Relaxed structures: Fm-3m Cu(100) on Ia-3 Y2O3(110)

12 cells of Cu(100) on 1 of Y2O3(110), with [05-1] along [1-1-1]; the film is strained by +4.9% and −1.1% in the plane and −2.7% along its normal. The learned potential PET-MAD placed the film on the substrate, for up to three pairs of terminations. DFT then relaxed up to 6 Å on each side of the interface, with the rest of the substrate held and the rest of the film rigid, and the same atoms of each slab alone.

The strained slab of Fm-3m Cu(100) alone (Cu84), relaxed in r2SCAN+rVV10:
84
Lattice="9.167 0 0 -3.0557 8.6428 0 0 0 24" pbc="T T F"
Cu 1.247 0.388 6.831
Cu 4.813 1.108 6.832
Cu 8.377 1.828 6.832
Cu 2.776 2.549 6.831
Cu 6.341 3.269 6.831
Cu 0.738 3.988 6.831
Cu 4.304 4.71 6.831
Cu -1.299 5.429 6.832
Cu 2.267 6.15 6.831
Cu 5.832 6.87 6.832
Cu 0.229 7.59 6.831
Cu 3.795 8.311 6.832
Cu 8.633 0.028 8.515
Cu 3.031 0.748 8.514
Cu 6.595 1.468 8.515
Cu 0.993 2.188 8.514
Cu 4.558 2.909 8.514
Cu -1.044 3.629 8.514
Cu 2.521 4.349 8.514
Cu 6.086 5.069 8.515
Cu 0.484 5.79 8.514
Cu 4.049 6.51 8.514
Cu -1.553 7.23 8.515
Cu 2.012 7.95 8.514
Cu 1.248 0.388 10.253
Cu 4.813 1.108 10.253
Cu 8.378 1.828 10.253
Cu 2.776 2.549 10.253
Cu 6.341 3.269 10.253
Cu 0.739 3.989 10.253
Cu 4.304 4.709 10.253
Cu -1.298 5.429 10.253
Cu 2.267 6.15 10.253
Cu 5.832 6.87 10.253
Cu 0.23 7.59 10.253
Cu 3.794 8.31 10.253
Cu 8.633 0.028 12.001
Cu 3.031 0.748 12.001
Cu 6.596 1.468 12.001
Cu 0.994 2.188 12.001
Cu 4.559 2.909 12.001
Cu -1.043 3.629 12.001
Cu 2.522 4.349 12.001
Cu 6.087 5.069 12.001
Cu 0.485 5.79 12.001
Cu 4.05 6.51 12.001
Cu -1.553 7.23 12.001
Cu 2.012 7.95 12.001
Cu 1.248 0.388 13.703
Cu 4.812 1.108 13.703
Cu 8.377 1.828 13.703
Cu 2.775 2.549 13.703
Cu 6.34 3.269 13.703
Cu 0.738 3.989 13.703
Cu 4.303 4.709 13.703
Cu -1.299 5.429 13.703
Cu 2.266 6.15 13.703
Cu 5.831 6.87 13.703
Cu 0.229 7.59 13.703
Cu 3.794 8.31 13.703
Cu 8.63 0.026 15.438
Cu 3.028 0.746 15.438
Cu 6.593 1.467 15.438
Cu 0.991 2.187 15.438
Cu 4.556 2.907 15.438
Cu -1.046 3.627 15.438
Cu 2.519 4.348 15.438
Cu 6.084 5.068 15.438
Cu 0.482 5.788 15.438
Cu 4.047 6.508 15.438
Cu -1.555 7.229 15.438
Cu 2.01 7.949 15.438
Cu 1.246 0.386 17.108
Cu 4.811 1.106 17.108
Cu 8.376 1.826 17.108
Cu 2.774 2.546 17.108
Cu 6.339 3.267 17.108
Cu 0.737 3.987 17.108
Cu 4.302 4.707 17.108
Cu -1.301 5.427 17.108
Cu 2.264 6.147 17.108
Cu 5.829 6.868 17.108
Cu 0.227 7.588 17.108
Cu 3.792 8.308 17.108

The interface (Cu84O60Y40), relaxed in r2SCAN+rVV10:
184
Lattice="9.167 0 0 -3.0557 8.6428 0 0 0 43.2" pbc="T T F"
O 5.155 0.825 6.901
Y 1.737 5.123 6.948
O 5.423 8.007 6.914
O 3.927 5.138 6.988
Y 4.38 2.929 7.149
O -0.431 5.522 7.11
O 2.05 3.072 7.234
Y -1.753 7.263 7.162
Y 7.308 1.183 7.322
O 6.492 3.27 7.296
Y 4.395 6.605 8.526
O -0.757 8.548 8.526
O 2.039 6.404 8.657
O -0.489 2.272 8.811
Y -1.496 4.283 8.777
Y 1.501 8.625 8.844
O 6.604 6.33 8.933
Y 1.686 2.013 9.129
O 6.793 0.095 9.18
O 4.019 2.173 9.172
Y -1.328 7.403 10.543
O 6.594 3.25 10.591
O 4.067 5.609 10.57
O -0.473 5.261 10.674
Y 7.82 1.367 10.754
O 2.052 3.471 10.84
Y 1.728 5.679 10.773
O 0.85 0.788 10.929
O 0.835 7.836 10.915
Y 4.398 3.394 10.994
O 3.917 8.638 12.303
Y 7.441 4.462 12.379
O -2.329 6.713 12.385
O 3.783 1.839 12.541
Y 1.528 2.161 12.623
Y 4.583 6.482 12.623
O -0.727 2.482 12.704
O 5.25 4.326 12.942
O 2.329 6.251 12.861
Y 1.726 8.502 12.866
Y 7.838 0.94 14.251
O 2.194 3.515 14.33
O -0.862 5.123 14.338
O 0.994 0.853 14.411
Y 4.385 2.96 14.494
Y -1.726 7.282 14.494
O 5.117 7.377 14.649
O 0.473 7.704 14.576
O 5.638 1.08 14.658
Y 1.329 5.542 14.737
O 5.385 4.231 16.046
O 8.173 2.119 16.127
Y 1.329 2.301 16.122
O 2.583 6.624 16.284
Y 4.583 0 16.365
O 3.529 2.018 16.446
Y -1.528 4.321 16.365
Y 4.782 6.342 16.608
O -2.061 6.524 16.603
O 0.727 4.412 16.684
Y 4.782 3.101 17.993
O 0.994 1.265 18.081
O 0.473 7.563 18.072
O 5.638 0.939 18.154
Y 7.838 1.361 18.236
Y 1.726 5.683 18.236
O 5.117 7.789 18.319
O 6.973 3.52 18.392
O 3.917 5.128 18.4
Y -1.726 7.703 18.48
Y 4.375 0.142 19.849
O 3.782 2.39 19.846
O 0.867 4.324 19.786
O 6.846 6.169 20.042
Y 1.529 2.162 20.092
Y 4.595 6.485 20.115
O 2.332 6.809 20.194
O 8.444 1.917 20.316
Y -1.31 4.185 20.313
O 2.19 0.003 20.485
O 5.257 0.812 21.766
Y 1.753 5.279 21.764
O 4.047 5.198 21.894
O 5.261 7.793 21.873
Y 4.414 2.992 21.955
O 6.612 3.379 22.024
O 2.115 3.082 22.07
O -0.451 5.404 22.126
Y -1.729 7.258 22.091
Y 7.473 1.194 22.234
O -0.36 2.333 23.514
Y 4.382 6.62 23.623
Y -1.44 4.256 23.69
O 2.064 6.462 23.651
O -0.748 8.532 23.669
Y 1.524 8.633 23.692
Y 1.742 1.983 23.907
O 6.534 6.1 23.885
O 4.019 2.158 23.959
O 6.77 0.069 24.077
Cu 1.626 6.358 25.673
Cu -0.625 8.175 25.806
Cu 4.237 2.06 25.919
Cu -2.031 6.079 25.933
Cu 6.47 0.475 25.958
Cu 7.805 2.561 26.228
Cu 5.786 3.968 26.225
Cu 0.062 4.588 26.22
Cu 2.128 3.353 26.342
Cu 3.772 5.332 26.279
Cu 5.26 7.577 26.308
Cu 0.561 1.077 26.368
Cu 1.384 8.587 27.419
Cu -0.098 6.548 27.643
Cu 2.509 1.389 27.738
Cu 5.924 2.065 27.784
Cu 3.364 7.225 27.759
Cu -2.103 7.872 27.848
Cu 7.966 0.712 27.936
Cu 3.972 3.559 27.913
Cu 7.512 4.372 27.884
Cu 1.901 5.145 27.877
Cu 5.504 5.773 27.901
Cu 0.373 2.88 27.96
Cu 4.191 1.734 29.548
Cu 1.64 6.898 29.535
Cu -0.337 8.284 29.525
Cu 6.18 0.321 29.552
Cu 0.67 1.05 29.561
Cu 7.738 2.515 29.581
Cu 2.178 3.232 29.558
Cu 5.73 3.939 29.576
Cu 0.141 4.732 29.564
Cu 3.688 5.425 29.568
Cu -1.871 6.146 29.579
Cu 5.21 7.558 29.574
Cu 8.023 0.718 31.302
Cu 2.421 1.438 31.302
Cu 5.986 2.158 31.302
Cu 0.383 2.878 31.302
Cu 3.948 3.599 31.302
Cu 7.513 4.319 31.302
Cu 1.911 5.039 31.302
Cu 5.476 5.759 31.302
Cu -0.126 6.48 31.302
Cu 3.439 7.2 31.302
Cu -2.163 7.92 31.302
Cu 1.402 8.64 31.302
Cu 6.239 0.358 33.005
Cu 0.637 1.078 33.005
Cu 4.202 1.798 33.005
Cu 7.767 2.518 33.005
Cu 2.165 3.239 33.005
Cu 5.73 3.959 33.005
Cu 0.128 4.679 33.005
Cu 3.693 5.399 33.005
Cu -1.909 6.12 33.005
Cu 1.656 6.84 33.005
Cu 5.221 7.56 33.005
Cu -0.382 8.28 33.005
Cu 8.02 0.716 34.739
Cu 2.418 1.436 34.739
Cu 5.983 2.157 34.739
Cu 0.381 2.877 34.739
Cu 3.946 3.597 34.739
Cu 7.511 4.317 34.739
Cu 1.908 5.038 34.739
Cu 5.473 5.758 34.739
Cu -0.129 6.478 34.739
Cu 3.436 7.198 34.739
Cu -2.166 7.919 34.739
Cu 1.399 8.639 34.739
Cu 6.237 0.355 36.409
Cu 0.635 1.076 36.409
Cu 4.2 1.796 36.409
Cu 7.765 2.516 36.409
Cu 2.163 3.236 36.409
Cu 5.728 3.957 36.409
Cu 0.126 4.677 36.409
Cu 3.691 5.397 36.409
Cu -1.911 6.117 36.409
Cu 1.654 6.838 36.409
Cu 5.219 7.558 36.409
Cu -0.383 8.278 36.409
